Relaxed structures from a DFT study of the etch step *AlCl + HCl(g) → *AlCl-Cl + H (on 1 N) (HCl splitting its H-Cl bond; once the site has reacted with 1 HCl) on bare AlN(10-10)

They can include metastable forms, forms that only their symmetry keeps from distorting, and reference structures, such as a clean host or a free molecule. Many lattices were held, and may come from another functional. Learned potentials proposed many of the starting structures, and made any amorphous part.

A slab (48 Al, 1 Cl, 1 H and 48 N atoms), relaxed in r2SCAN+rVV10 with the first 48 atoms held:
98
Lattice="10.556 0 0 -4.6852 8.7729 0 0 0 25" pbc="T T F"
N 8.3 0.931 6.001
N 0.482 2.393 6
N 3.22 3.856 6
N 5.958 5.318 6
N -1.861 6.78 6
N 0.877 8.242 6
Al 1.306 0.851 6.201
Al 4.044 2.313 6.201
Al 6.782 3.775 6.202
Al -1.037 5.237 6.201
Al 1.701 6.699 6.201
Al 4.439 8.161 6.201
Al 6.656 0.716 6.763
N 3.024 0.928 6.84
Al -1.162 2.178 6.763
N 5.762 2.39 6.84
Al 1.576 3.64 6.763
N -2.057 3.853 6.84
Al 4.313 5.102 6.763
N 0.681 5.315 6.84
Al -3.505 6.564 6.763
N 3.419 6.777 6.84
Al -0.767 8.026 6.763
N -4.399 8.239 6.84
N 6.92 0.221 8.64
N -0.898 1.683 8.64
N 1.84 3.146 8.64
N 4.577 4.608 8.64
N -3.241 6.07 8.64
N -0.503 7.532 8.64
Al -0.009 0.019 8.68
Al 2.728 1.482 8.68
Al 5.466 2.944 8.681
Al -2.352 4.406 8.681
Al 0.386 5.868 8.68
Al 3.124 7.33 8.68
Al 5.277 0.003 9.512
N 1.644 0.218 9.535
Al 8.015 1.465 9.512
N 4.381 1.68 9.535
Al 0.197 2.927 9.512
N 7.119 3.143 9.536
Al 2.934 4.389 9.512
N -0.699 4.605 9.535
Al 5.673 5.851 9.512
N 2.039 6.067 9.535
Al -2.146 7.314 9.512
N 4.777 7.529 9.535
Al 1.37 0.731 11.342
N 8.28 0.946 11.32
Al 4.113 2.198 11.342
N 0.472 2.413 11.32
Al 6.845 3.665 11.346
N 3.219 3.88 11.319
Al -0.981 5.133 11.335
N 5.961 5.344 11.328
Al 1.756 6.586 11.345
N -1.871 6.798 11.316
Al 4.496 8.04 11.341
N 0.853 8.254 11.327
Al 6.624 0.743 12.179
N 3.015 0.958 12.197
Al 9.37 2.204 12.159
N 5.756 2.419 12.217
Al 1.567 3.675 12.159
N -2.054 3.882 12.23
Al 4.309 5.143 12.179
N 0.655 5.329 12.23
Al -3.506 6.614 12.208
N 3.398 6.797 12.217
Al -0.807 8.055 12.207
N 6.137 8.263 12.197
N 6.916 0.187 14.018
N 9.645 1.647 13.982
N 1.878 3.137 13.983
N 4.608 4.593 14.019
N -3.203 6.077 14.028
N -0.529 7.505 14.028
Al 2.759 1.439 14.06
Al 5.486 2.91 14.097
Al 8.172 4.385 14.059
Al 0.422 5.883 14.058
Al 3.141 7.296 14.096
Al 5.881 8.744 14.06
Al 7.938 1.569 14.642
Al 0.214 2.896 14.639
Al 2.891 4.513 14.642
Al 5.192 0.103 14.669
Al 5.637 5.979 14.669
N 1.616 0.272 14.815
N 4.391 1.665 14.842
N 4.785 7.513 14.842
N 7.139 3.125 14.86
N -0.647 4.508 14.878
N 2.043 6.042 14.86
Al -2.218 7.451 14.945
H -0.821 4.834 15.836
Cl -1.836 6.736 16.964

A slab (48 Al, 2 Cl, 2 H and 48 N atoms), relaxed in r2SCAN+rVV10 with the first 48 atoms held:
100
Lattice="10.556 0 0 -4.6852 8.7729 0 0 0 25" pbc="T T F"
N 8.3 0.931 6.001
N 0.482 2.393 6
N 3.22 3.856 6
N 5.958 5.318 6
N -1.861 6.78 6
N 0.877 8.242 6
Al 1.306 0.851 6.201
Al 4.044 2.313 6.201
Al 6.782 3.775 6.202
Al -1.037 5.237 6.201
Al 1.701 6.699 6.201
Al 4.439 8.161 6.201
Al 6.656 0.716 6.763
N 3.024 0.928 6.84
Al -1.162 2.178 6.763
N 5.762 2.39 6.84
Al 1.576 3.64 6.763
N -2.057 3.853 6.84
Al 4.313 5.102 6.763
N 0.681 5.315 6.84
Al -3.505 6.564 6.763
N 3.419 6.777 6.84
Al -0.767 8.026 6.763
N -4.399 8.239 6.84
N 6.92 0.221 8.64
N -0.898 1.683 8.64
N 1.84 3.146 8.64
N 4.577 4.608 8.64
N -3.241 6.07 8.64
N -0.503 7.532 8.64
Al -0.009 0.019 8.68
Al 2.728 1.482 8.68
Al 5.466 2.944 8.681
Al -2.352 4.406 8.681
Al 0.386 5.868 8.68
Al 3.124 7.33 8.68
Al 5.277 0.003 9.512
N 1.644 0.218 9.535
Al 8.015 1.465 9.512
N 4.381 1.68 9.535
Al 0.197 2.927 9.512
N 7.119 3.143 9.536
Al 2.934 4.389 9.512
N -0.699 4.605 9.535
Al 5.673 5.851 9.512
N 2.039 6.067 9.535
Al -2.146 7.314 9.512
N 4.777 7.529 9.535
Al 1.362 0.734 11.327
N 8.281 0.948 11.342
Al 4.106 2.212 11.331
N 0.473 2.409 11.325
Al 6.836 3.66 11.349
N 3.222 3.883 11.33
Al -0.99 5.126 11.336
N 5.953 5.34 11.334
Al 1.768 6.587 11.334
N -1.889 6.794 11.306
Al 4.507 8.043 11.348
N 0.868 8.262 11.301
Al -0.789 8.047 12.135
Al 6.616 0.729 12.211
N 3.009 0.958 12.219
Al 9.365 2.223 12.179
N 5.728 2.402 12.23
Al 1.564 3.68 12.159
N 8.476 3.885 12.218
Al 4.317 5.154 12.221
N 0.671 5.324 12.18
Al -3.513 6.58 12.249
N 3.404 6.807 12.204
N -4.385 8.266 12.215
N -0.507 7.515 13.872
Al 2.743 1.457 14.004
N -0.848 1.658 14.015
N 1.863 3.117 14.044
N 4.599 4.597 14.045
Al 0.392 5.856 14.013
Al 5.846 8.718 14.031
N 6.873 0.179 14.053
Al 5.529 2.952 14.061
Al 8.183 4.395 14.109
N -3.236 6.085 14.085
Al 3.15 7.309 14.074
Al 0.106 3.102 14.616
Al 2.872 4.561 14.642
Al 7.976 1.52 14.655
N 7.16 3.065 14.819
N -0.706 4.64 14.82
N 2.015 6.082 14.807
Al -2.049 7.289 14.85
N 4.767 7.548 14.826
Al 0.522 8.677 14.846
N 1.686 0.163 14.877
N 4.406 1.625 14.875
Al 5.622 5.956 14.986
H 1.523 0.417 15.854
H 4.265 1.89 15.853
Cl -0.6 7.811 16.747
Cl 5.9 5.373 17.04

A slab (48 Al, 2 Cl, 2 H and 48 N atoms), relaxed in r2SCAN+rVV10 with the first 48 atoms held:
100
Lattice="10.556 0 0 -4.6852 8.7729 0 0 0 25" pbc="T T F"
N 8.3 0.931 6.001
N 0.482 2.393 6
N 3.22 3.856 6
N 5.958 5.318 6
N -1.861 6.78 6
N 0.877 8.242 6
Al 1.306 0.851 6.201
Al 4.044 2.313 6.201
Al 6.782 3.775 6.202
Al -1.037 5.237 6.201
Al 1.701 6.699 6.201
Al 4.439 8.161 6.201
Al 6.656 0.716 6.763
N 3.024 0.928 6.84
Al -1.162 2.178 6.763
N 5.762 2.39 6.84
Al 1.576 3.64 6.763
N -2.057 3.853 6.84
Al 4.313 5.102 6.763
N 0.681 5.315 6.84
Al -3.505 6.564 6.763
N 3.419 6.777 6.84
Al -0.767 8.026 6.763
N -4.399 8.239 6.84
N 6.92 0.221 8.64
N -0.898 1.683 8.64
N 1.84 3.146 8.64
N 4.577 4.608 8.64
N -3.241 6.07 8.64
N -0.503 7.532 8.64
Al -0.009 0.019 8.68
Al 2.728 1.482 8.68
Al 5.466 2.944 8.681
Al -2.352 4.406 8.681
Al 0.386 5.868 8.68
Al 3.124 7.33 8.68
Al 5.277 0.003 9.512
N 1.644 0.218 9.535
Al 8.015 1.465 9.512
N 4.381 1.68 9.535
Al 0.197 2.927 9.512
N 7.119 3.143 9.536
Al 2.934 4.389 9.512
N -0.699 4.605 9.535
Al 5.673 5.851 9.512
N 2.039 6.067 9.535
Al -2.146 7.314 9.512
N 4.777 7.529 9.535
Al 1.366 0.737 11.331
N 8.284 0.945 11.327
Al 4.109 2.19 11.343
N 0.469 2.411 11.32
Al 6.837 3.658 11.342
N 3.211 3.87 11.322
Al -0.977 5.129 11.341
N 5.952 5.343 11.322
Al 1.763 6.593 11.343
N -1.864 6.803 11.321
Al 4.498 8.045 11.341
N 0.861 8.261 11.324
Al 6.624 0.74 12.201
N 2.999 0.938 12.21
Al 9.364 2.217 12.164
N 5.747 2.412 12.211
Al 1.552 3.685 12.163
N 8.482 3.879 12.207
Al 4.297 5.14 12.174
N 0.668 5.346 12.206
Al -3.504 6.596 12.187
N 3.41 6.806 12.216
Al -0.777 8.048 12.219
N -4.401 8.266 12.217
N 6.921 0.198 14.032
Al 2.793 1.467 14.022
N -0.88 1.656 14.013
N 1.843 3.102 14.001
N 4.598 4.582 14.003
N -3.229 6.068 14.009
N -0.496 7.536 14.041
Al 5.836 8.74 14.032
Al 5.479 2.901 14.085
Al 8.203 4.385 14.076
Al 0.408 5.863 14.078
Al 3.134 7.298 14.099
Al 7.945 1.583 14.645
Al 0.113 3.083 14.598
Al 2.882 4.483 14.636
Al 5.615 5.962 14.648
Al 5.23 0.104 14.83
N 1.658 0.187 14.844
N 4.374 1.678 14.844
N 7.127 3.129 14.844
N -0.702 4.613 14.814
N 2.061 6.021 14.828
Al -2.133 7.291 14.87
N 4.791 7.512 14.863
H 1.528 0.438 15.826
Cl -1.978 6.914 17.063
Cl 0.897 8.265 17.093
H -0.361 7.633 17.158

A slab (48 Al, 2 Cl, 2 H and 48 N atoms), relaxed in r2SCAN+rVV10 with the first 48 atoms held:
100
Lattice="10.556 0 0 -4.6852 8.7729 0 0 0 25" pbc="T T F"
N 8.3 0.931 6.001
N 0.482 2.393 6
N 3.22 3.856 6
N 5.958 5.318 6
N -1.861 6.78 6
N 0.877 8.242 6
Al 1.306 0.851 6.201
Al 4.044 2.313 6.201
Al 6.782 3.775 6.202
Al -1.037 5.237 6.201
Al 1.701 6.699 6.201
Al 4.439 8.161 6.201
Al 6.656 0.716 6.763
N 3.024 0.928 6.84
Al -1.162 2.178 6.763
N 5.762 2.39 6.84
Al 1.576 3.64 6.763
N -2.057 3.853 6.84
Al 4.313 5.102 6.763
N 0.681 5.315 6.84
Al -3.505 6.564 6.763
N 3.419 6.777 6.84
Al -0.767 8.026 6.763
N -4.399 8.239 6.84
N 6.92 0.221 8.64
N -0.898 1.683 8.64
N 1.84 3.146 8.64
N 4.577 4.608 8.64
N -3.241 6.07 8.64
N -0.503 7.532 8.64
Al -0.009 0.019 8.68
Al 2.728 1.482 8.68
Al 5.466 2.944 8.681
Al -2.352 4.406 8.681
Al 0.386 5.868 8.68
Al 3.124 7.33 8.68
Al 5.277 0.003 9.512
N 1.644 0.218 9.535
Al 8.015 1.465 9.512
N 4.381 1.68 9.535
Al 0.197 2.927 9.512
N 7.119 3.143 9.536
Al 2.934 4.389 9.512
N -0.699 4.605 9.535
Al 5.673 5.851 9.512
N 2.039 6.067 9.535
Al -2.146 7.314 9.512
N 4.777 7.529 9.535
Al 1.368 0.738 11.333
N 8.287 0.945 11.322
Al 4.107 2.191 11.343
N 0.472 2.413 11.322
Al 6.836 3.66 11.344
N 3.213 3.87 11.324
Al -0.978 5.127 11.344
N 5.951 5.342 11.322
Al 1.761 6.592 11.342
N -1.866 6.801 11.317
Al 4.5 8.043 11.339
N 0.857 8.261 11.324
Al 6.625 0.745 12.185
N 3.002 0.943 12.219
Al 9.366 2.218 12.162
N 5.742 2.415 12.219
Al 1.556 3.686 12.166
N 8.481 3.877 12.208
Al 4.302 5.136 12.178
N 0.67 5.346 12.212
Al -3.503 6.595 12.191
N 3.41 6.8 12.214
Al -0.788 8.043 12.217
N -4.401 8.266 12.212
N 6.926 0.199 14.002
Al 2.796 1.468 14.037
N -0.88 1.655 14.006
N 1.856 3.116 14.011
N 4.592 4.587 14.021
N -3.23 6.069 13.999
N -0.515 7.527 14.036
Al 5.84 8.74 14.028
Al 5.477 2.901 14.099
Al 8.202 4.389 14.083
Al 0.395 5.864 14.085
Al 3.141 7.304 14.084
Al 7.946 1.582 14.635
Al 0.118 3.074 14.598
Al 2.87 4.515 14.643
Al 5.627 5.967 14.664
Al 5.231 0.087 14.76
N 1.653 0.201 14.835
N 7.127 3.125 14.849
N -0.698 4.602 14.813
N 4.386 1.659 14.878
N 2.047 6.058 14.856
Al -2.148 7.286 14.923
N 4.789 7.515 14.857
H 1.515 0.423 15.824
Cl -2.166 6.903 17.047
Cl 1.128 8.203 17.042
H 5.122 0.406 17.532

A slab (48 Al, 2 Cl, 2 H and 48 N atoms), relaxed in r2SCAN+rVV10 with the first 48 atoms held:
100
Lattice="10.556 0 0 -4.6852 8.7729 0 0 0 25" pbc="T T F"
N 8.3 0.931 6.001
N 0.482 2.393 6
N 3.22 3.856 6
N 5.958 5.318 6
N -1.861 6.78 6
N 0.877 8.242 6
Al 1.306 0.851 6.201
Al 4.044 2.313 6.201
Al 6.782 3.775 6.202
Al -1.037 5.237 6.201
Al 1.701 6.699 6.201
Al 4.439 8.161 6.201
Al 6.656 0.716 6.763
N 3.024 0.928 6.84
Al -1.162 2.178 6.763
N 5.762 2.39 6.84
Al 1.576 3.64 6.763
N -2.057 3.853 6.84
Al 4.313 5.102 6.763
N 0.681 5.315 6.84
Al -3.505 6.564 6.763
N 3.419 6.777 6.84
Al -0.767 8.026 6.763
N -4.399 8.239 6.84
N 6.92 0.221 8.64
N -0.898 1.683 8.64
N 1.84 3.146 8.64
N 4.577 4.608 8.64
N -3.241 6.07 8.64
N -0.503 7.532 8.64
Al -0.009 0.019 8.68
Al 2.728 1.482 8.68
Al 5.466 2.944 8.681
Al -2.352 4.406 8.681
Al 0.386 5.868 8.68
Al 3.124 7.33 8.68
Al 5.277 0.003 9.512
N 1.644 0.218 9.535
Al 8.015 1.465 9.512
N 4.381 1.68 9.535
Al 0.197 2.927 9.512
N 7.119 3.143 9.536
Al 2.934 4.389 9.512
N -0.699 4.605 9.535
Al 5.673 5.851 9.512
N 2.039 6.067 9.535
Al -2.146 7.314 9.512
N 4.777 7.529 9.535
Al 1.371 0.736 11.332
N 8.286 0.949 11.32
Al 4.102 2.195 11.333
N 0.473 2.411 11.328
Al 6.839 3.659 11.339
N 3.209 3.872 11.328
Al -0.984 5.128 11.342
N 5.951 5.339 11.321
Al 1.761 6.594 11.342
N -1.865 6.808 11.321
Al 4.502 8.049 11.338
N 0.855 8.261 11.32
Al 6.628 0.732 12.193
N 3.015 0.944 12.228
Al 9.361 2.214 12.176
N 5.733 2.406 12.213
Al 1.547 3.693 12.167
N 8.478 3.874 12.205
Al 4.3 5.148 12.175
N 0.662 5.35 12.204
Al -3.503 6.595 12.194
N 3.413 6.806 12.204
Al -0.772 8.036 12.239
N -4.397 8.271 12.213
N 6.92 0.209 13.985
Al 2.746 1.446 14.009
N 9.671 1.652 14.025
Al 5.526 2.931 14.034
N 1.86 3.107 14.024
N 4.595 4.578 14.025
N -3.231 6.064 13.989
Al 5.837 8.736 14.034
Al 8.201 4.386 14.081
Al 0.381 5.876 14.079
Al 3.141 7.321 14.079
N -0.513 7.551 14.061
Al 0.113 3.074 14.614
Al 2.858 4.54 14.614
Al 7.939 1.557 14.684
Al 5.635 5.967 14.682
N 7.128 3.119 14.845
N -0.699 4.604 14.799
N 2.04 6.066 14.797
N 4.789 7.51 14.845
N 1.655 0.192 14.854
N 4.395 1.656 14.854
Al -2.146 7.262 14.946
Al 0.636 8.748 14.945
H 1.495 0.402 15.843
H 4.31 1.908 15.842
Cl -2.28 6.799 17.028
Cl 1.119 8.619 17.022
